Relaxed structures: Im-3m W(110) on Fd-3m NdPt2(110)

6 cells of W(110) on 1 of NdPt2(110), with [1-1-1] along [1-10]; the film is strained by +0.0% and +0.0% in the plane and +0.1% along its normal. The learned potential PET-MAD placed the film on the substrate, for up to three pairs of terminations. DFT then relaxed up to 6 Å on each side of the interface, with the rest of the substrate held and the rest of the film rigid, and the same atoms of each slab alone.

The interface (Nd10Pt20W36), relaxed in r2SCAN+rVV10:
66
Lattice="5.473 0 0 0 7.74 0 0 0 40.32" pbc="T T F"
Nd 2.733 3.662 7.439
Nd 0.001 6.028 7.427
Pt 1.371 0.969 7.971
Pt 4.11 0.965 7.973
Pt 0.001 3.201 8.625
Pt 2.739 6.476 8.623
Pt 1.377 4.833 10.3
Pt 4.112 4.844 10.299
Nd 2.742 2.005 10.437
Nd 0.007 7.665 10.439
Pt 0.002 2.922 11.725
Pt 2.739 6.751 11.73
Pt 1.368 0.968 13.13
Pt 4.105 0.968 13.13
Nd 2.736 3.87 13.13
Nd 0 5.805 13.13
Pt 0 2.903 14.498
Pt 2.736 6.772 14.498
Nd 5.45 0.009 15.909
Nd 2.758 1.917 15.896
Pt 1.369 4.834 15.886
Pt 4.104 4.836 15.864
Pt 0 2.811 17.164
Pt 2.731 6.857 17.166
Pt 4.115 0.949 18.727
Nd 2.599 3.657 18.713
Nd 0.15 5.978 18.712
Pt 1.377 0.947 19.564
Pt 5.218 3.259 19.736
Pt 3.006 6.378 19.733
W 3.221 2.211 21.725
W 1.37 4.814 21.723
W 4.106 4.813 21.691
W 4.991 7.416 21.724
W 0.506 2.188 21.846
W 2.232 7.436 21.845
W 2.294 3.532 23.944
W 0.445 6.093 23.944
W 1.369 0.942 24.012
W 4.106 0.942 23.955
W 5.016 3.53 23.977
W 3.196 6.096 23.976
W 0.454 2.237 26.207
W 3.192 2.236 26.212
W 1.37 4.812 26.203
W 4.106 4.812 26.202
W 2.284 7.387 26.207
W 5.02 7.389 26.212
W 1.37 0.942 28.44
W 4.106 0.942 28.44
W 2.282 3.522 28.44
W 5.018 3.522 28.44
W 0.458 6.102 28.44
W 3.194 6.102 28.44
W 0.459 2.231 30.667
W 3.196 2.231 30.667
W 1.371 4.811 30.667
W 4.108 4.811 30.667
W 2.284 7.391 30.667
W 5.02 7.391 30.667
W 1.372 0.938 32.82
W 4.108 0.938 32.82
W 2.284 3.518 32.82
W 5.021 3.518 32.82
W 0.46 6.098 32.82
W 3.196 6.098 32.82

The strained slab of Im-3m W(110) alone (W36), relaxed in r2SCAN+rVV10:
36
Lattice="5.473 0 0 0 7.74 0 0 0 25.6" pbc="T T F"
W 0.453 2.224 7.279
W 3.19 2.225 7.279
W 1.365 4.804 7.279
W 4.102 4.804 7.279
W 2.278 7.384 7.279
W 5.014 7.384 7.279
W 1.364 0.935 9.438
W 4.101 0.935 9.438
W 2.276 3.515 9.438
W 5.013 3.515 9.438
W 0.452 6.095 9.438
W 3.189 6.095 9.438
W 0.452 2.225 11.691
W 3.188 2.225 11.691
W 1.364 4.805 11.691
W 4.1 4.805 11.691
W 2.276 7.385 11.691
W 5.012 7.385 11.691
W 1.363 0.936 13.92
W 4.1 0.936 13.92
W 2.276 3.516 13.92
W 5.012 3.516 13.92
W 0.451 6.096 13.92
W 3.188 6.096 13.92
W 0.453 2.225 16.148
W 3.19 2.225 16.148
W 1.365 4.804 16.148
W 4.102 4.804 16.148
W 2.277 7.384 16.148
W 5.014 7.384 16.148
W 1.366 0.932 18.301
W 4.102 0.932 18.301
W 2.278 3.511 18.301
W 5.014 3.511 18.301
W 0.454 6.091 18.301
W 3.19 6.091 18.301

The interface (Nd10Pt20W36), relaxed in r2SCAN+rVV10:
66
Lattice="5.473 0 0 0 7.74 0 0 0 40.32" pbc="T T F"
Pt 2.742 7.135 7.123
Nd 2.736 2.239 7.766
Nd 0.002 7.54 7.948
Pt 1.352 4.78 8.474
Pt 4.122 4.781 8.473
Pt 0.003 2.562 9.206
Pt 2.737 6.74 9.722
Pt 1.364 0.968 10.948
Pt 4.112 0.967 10.946
Nd 2.737 3.725 10.969
Nd 5.472 5.82 11.042
Pt 0.001 2.909 12.328
Pt 2.738 6.81 12.423
Nd 0 0 13.763
Nd 2.736 1.935 13.763
Pt 1.368 4.838 13.763
Pt 4.105 4.838 13.763
Pt 5.472 2.887 15.133
Pt 2.742 6.828 15.061
Nd 2.746 3.883 16.415
Pt 1.359 0.964 16.532
Pt 4.084 0.991 16.528
Nd 0.018 5.774 16.567
Pt 2.753 6.578 17.691
Pt 0.016 3.029 17.931
Nd 5.391 0.04 19.19
Nd 2.76 2.314 19.211
Pt 1.324 4.856 19.628
Pt 4.095 4.917 19.715
Pt 2.597 7.302 20.149
W 5.337 3.511 21.796
W 2.568 3.539 22.037
W 0.744 6.097 22.011
W 1.584 1.002 22.078
W 4.38 0.988 22.056
W 3.558 6.068 22.118
W 3.482 2.253 24.22
W 1.643 4.817 24.201
W 4.407 4.802 24.242
W 5.289 7.41 24.246
W 0.729 2.26 24.257
W 2.548 7.405 24.26
W 1.647 0.956 26.474
W 4.379 0.952 26.479
W 2.565 3.535 26.484
W 5.301 3.532 26.47
W 0.732 6.114 26.478
W 3.466 6.11 26.473
W 0.734 2.244 28.709
W 3.47 2.244 28.709
W 1.646 4.824 28.709
W 4.382 4.824 28.709
W 2.558 7.404 28.709
W 5.294 7.404 28.709
W 1.648 0.953 30.936
W 4.384 0.953 30.936
W 2.56 3.533 30.936
W 5.296 3.533 30.936
W 0.735 6.113 30.936
W 3.472 6.113 30.936
W 0.736 2.24 33.089
W 3.472 2.24 33.089
W 1.648 4.82 33.089
W 4.385 4.82 33.089
W 2.56 7.4 33.089
W 5.297 7.4 33.089

The interface (Nd10Pt20W36), relaxed in r2SCAN+rVV10:
66
Lattice="5.473 0 0 0 7.74 0 0 0 40.32" pbc="T T F"
Pt 5.47 2.719 7.273
Pt 2.738 6.981 7.286
Nd 2.732 2.184 7.743
Nd 5.471 7.509 7.752
Pt 1.368 4.843 8.566
Pt 4.102 4.841 8.567
Pt 0.003 2.869 9.89
Pt 2.736 6.8 9.901
Nd 2.734 3.774 11.138
Nd 5.468 5.9 11.138
Pt 1.369 0.968 11.237
Pt 4.108 0.967 11.236
Pt 0 2.903 12.607
Pt 2.736 6.772 12.607
Nd 0 0 13.975
Nd 2.736 1.935 13.975
Pt 1.368 4.838 13.975
Pt 4.105 4.838 13.975
Pt 0 2.865 15.307
Pt 2.737 6.809 15.307
Pt 1.367 0.966 16.692
Pt 4.104 0.967 16.709
Nd 2.742 3.899 16.677
Nd 5.468 5.774 16.674
Pt 0.012 3.023 18.053
Pt 2.722 6.651 18.053
Nd 2.752 2.069 19.261
Nd 5.451 7.601 19.261
Pt 1.367 4.836 19.693
Pt 4.103 4.834 19.705
W 5.099 3.469 21.764
W 3.11 6.204 21.765
W 4.104 0.967 21.932
W 2.326 3.555 21.9
W 0.41 6.118 21.901
W 1.368 0.966 21.986
W 1.368 4.836 24.037
W 4.105 4.836 24.041
W 0.466 2.264 24.11
W 3.217 2.268 24.095
W 2.27 7.409 24.11
W 4.992 7.405 24.095
W 1.368 0.966 26.319
W 4.104 0.966 26.33
W 2.288 3.55 26.327
W 5.024 3.551 26.312
W 0.448 6.122 26.327
W 3.186 6.121 26.312
W 0.456 2.256 28.554
W 3.192 2.256 28.554
W 1.368 4.836 28.554
W 4.105 4.836 28.554
W 2.28 7.416 28.554
W 5.017 7.416 28.554
W 1.37 0.965 30.782
W 4.106 0.965 30.782
W 2.282 3.545 30.782
W 5.019 3.545 30.782
W 0.458 6.125 30.782
W 3.194 6.125 30.782
W 0.458 2.252 32.935
W 3.195 2.252 32.935
W 1.37 4.832 32.935
W 4.107 4.832 32.935
W 2.283 7.412 32.935
W 5.019 7.412 32.935
